Relaxed structures: I-4 ZnIn2Se4(100) on I-42m Cu2ZnSiTe4(001)

1 cell of ZnIn2Se4(100) on 2 of Cu2ZnSiTe4(001), with [010] along [100]; the film is strained by +4.3% and +3.1% in the plane and −4.3% along its normal. The learned potential PET-MAD placed the film on the substrate, for up to three pairs of terminations. DFT then relaxed up to 6 Å on each side of the interface, with the rest of the substrate held and the rest of the film rigid, and the same atoms of each slab alone.

The interface (16 Cu, 16 In, 32 Se, 8 Si, 32 Te and 16 Zn atoms), relaxed in r2SCAN+rVV10:
120
Lattice="5.952 0 0 0 11.9041 0 0 0 60.48" pbc="T T F"
Cu 2.96 0.035 7.355
Cu 2.96 5.987 7.355
Te 4.754 1.608 7.491
Te 1.218 4.357 7.492
Te 4.754 7.56 7.491
Te 1.218 10.309 7.492
Zn 2.974 2.969 8.993
Zn 2.974 8.921 8.993
Si 5.948 -0.001 9.065
Si 5.948 5.951 9.065
Te 1.46 1.437 10.593
Te 4.487 4.514 10.59
Te 1.46 7.389 10.593
Te 4.487 10.466 10.59
Cu 2.976 0 12.02
Cu 0 2.976 12.02
Cu 2.976 5.952 12.02
Cu 0 8.928 12.02
Te 4.416 1.536 13.445
Te 1.536 4.416 13.445
Te 4.416 7.488 13.445
Te 1.536 10.368 13.445
Zn 0 0 14.981
Si 2.976 2.976 14.981
Zn 0 5.952 14.981
Si 2.976 8.928 14.981
Te 1.536 1.536 16.517
Te 4.416 4.416 16.517
Te 1.536 7.488 16.517
Te 4.416 10.368 16.517
Cu 2.976 0 17.943
Cu 0 2.976 17.943
Cu 2.976 5.952 17.943
Cu 0 8.928 17.943
Te 4.512 1.44 19.368
Te 1.44 4.512 19.368
Te 4.512 7.392 19.368
Te 1.44 10.464 19.368
Si 0 0 20.904
Zn 2.976 2.976 20.904
Si 0 5.952 20.904
Zn 2.976 8.928 20.904
Te 1.44 1.44 22.44
Te 4.512 4.512 22.44
Te 1.44 7.392 22.44
Te 4.512 10.464 22.44
Cu 2.976 0 23.866
Cu 0 2.976 23.866
Cu 2.976 5.952 23.866
Cu 0 8.928 23.866
Te 4.443 1.533 25.287
Te 1.509 4.42 25.287
Te 4.418 7.49 25.281
Te 1.535 10.365 25.277
Si 2.972 2.973 26.808
Si 2.977 8.931 26.832
Zn 5.919 5.962 26.873
Zn 0.039 11.891 26.871
Te 4.321 10.456 28.347
Te 1.778 1.376 28.408
Te 4.17 4.575 28.403
Te 1.612 7.428 28.355
Cu 5.948 2.974 28.577
Cu 5.944 8.954 29.591
Se 4.486 7.418 30.764
Se 1.352 10.533 30.834
In 2.949 9.016 32.09
Zn 0.282 11.453 32.708
In 5.631 6.451 32.803
Se 1.51 1.507 33.488
Se 4.355 4.334 33.606
Se 4.498 10.3 33.843
Se 1.687 7.491 33.93
In 2.961 0.044 35.123
In 0.028 2.929 35.116
Zn 3.026 5.802 35.119
Se 4.529 7.42 36.255
Se 1.348 10.335 36.392
Se 1.667 4.38 36.554
Se 4.452 1.489 36.677
In 0.024 5.942 37.841
In 3.002 8.883 37.839
Zn 0.025 11.834 37.841
Se 1.552 1.489 39.001
Se 4.334 4.378 39.126
Se 4.643 10.332 39.284
Se 1.476 7.441 39.407
In 0.026 2.931 40.569
Zn 3.001 5.881 40.571
In 3 11.894 40.571
Se 4.528 7.441 41.731
Se 1.358 10.33 41.856
Se 1.667 4.38 42.014
Se 4.452 1.489 42.137
In 0.024 5.942 43.301
In 3.002 8.883 43.3
Zn 0.025 11.834 43.301
Se 1.552 1.489 44.461
Se 4.334 4.378 44.586
Se 4.643 10.332 44.744
Se 1.476 7.441 44.867
In 0.026 2.931 46.03
Zn 3.001 5.881 46.031
In 3 11.894 46.031
Se 4.528 7.441 47.191
Se 1.358 10.33 47.316
Se 1.667 4.38 47.474
Se 4.452 1.489 47.597
In 0.033 5.973 48.761
In 2.989 8.876 48.759
Zn 0.025 11.786 48.751
Se 1.388 1.542 49.933
Se 4.44 4.337 50.037
Se 4.609 10.331 50.241
Se 1.516 7.43 50.364
In 3.376 0.531 51.127
Zn 2.664 5.432 51.217
In 0.06 3.053 51.777
Se 4.547 1.429 53.127
Se 1.637 4.502 53.074

The strained slab of I-4 ZnIn2Se4(100) alone (16 In, 32 Se and 8 Zn atoms), relaxed in r2SCAN+rVV10:
56
Lattice="5.952 0 0 0 11.9041 0 0 0 35.84" pbc="T T F"
Se 4.432 7.376 6.736
Se 1.392 10.472 6.778
In 2.966 9.011 8.053
In 5.611 6.501 8.737
Zn 0.356 11.358 8.65
Se 1.5 1.472 9.489
Se 4.381 4.378 9.605
Se 4.529 10.272 9.83
Se 1.649 7.505 9.921
In 2.994 0.024 11.086
In 0.034 2.925 11.097
Zn 2.995 5.821 11.088
Se 4.516 7.419 12.254
Se 1.363 10.341 12.386
Se 1.666 4.381 12.538
Se 4.451 1.489 12.661
In 0.023 5.943 13.825
In 3.002 8.883 13.824
Zn 0.025 11.834 13.826
Se 1.552 1.489 14.985
Se 4.333 4.379 15.111
Se 4.642 10.333 15.268
Se 1.475 7.441 15.391
In 0.026 2.931 16.554
Zn 3.001 5.882 16.556
In 2.999 11.895 16.555
Se 4.528 7.441 17.715
Se 1.357 10.331 17.841
Se 1.666 4.381 17.998
Se 4.451 1.489 18.121
In 0.023 5.943 19.286
In 3.002 8.883 19.284
Zn 0.025 11.834 19.286
Se 1.552 1.489 20.445
Se 4.333 4.379 20.571
Se 4.642 10.333 20.728
Se 1.475 7.441 20.852
In 0.026 2.931 22.014
Zn 3.001 5.882 22.016
In 2.999 11.895 22.016
Se 4.528 7.441 23.176
Se 1.357 10.331 23.301
Se 1.666 4.381 23.459
Se 4.451 1.489 23.582
In 0.032 5.973 24.746
In 2.988 8.876 24.743
Zn 0.024 11.786 24.735
Se 1.387 1.542 25.918
Se 4.44 4.338 26.022
Se 4.609 10.332 26.226
Se 1.515 7.43 26.349
In 3.376 0.531 27.111
Zn 2.663 5.432 27.202
In 0.06 3.053 27.761
Se 4.546 1.429 29.111
Se 1.636 4.503 29.058
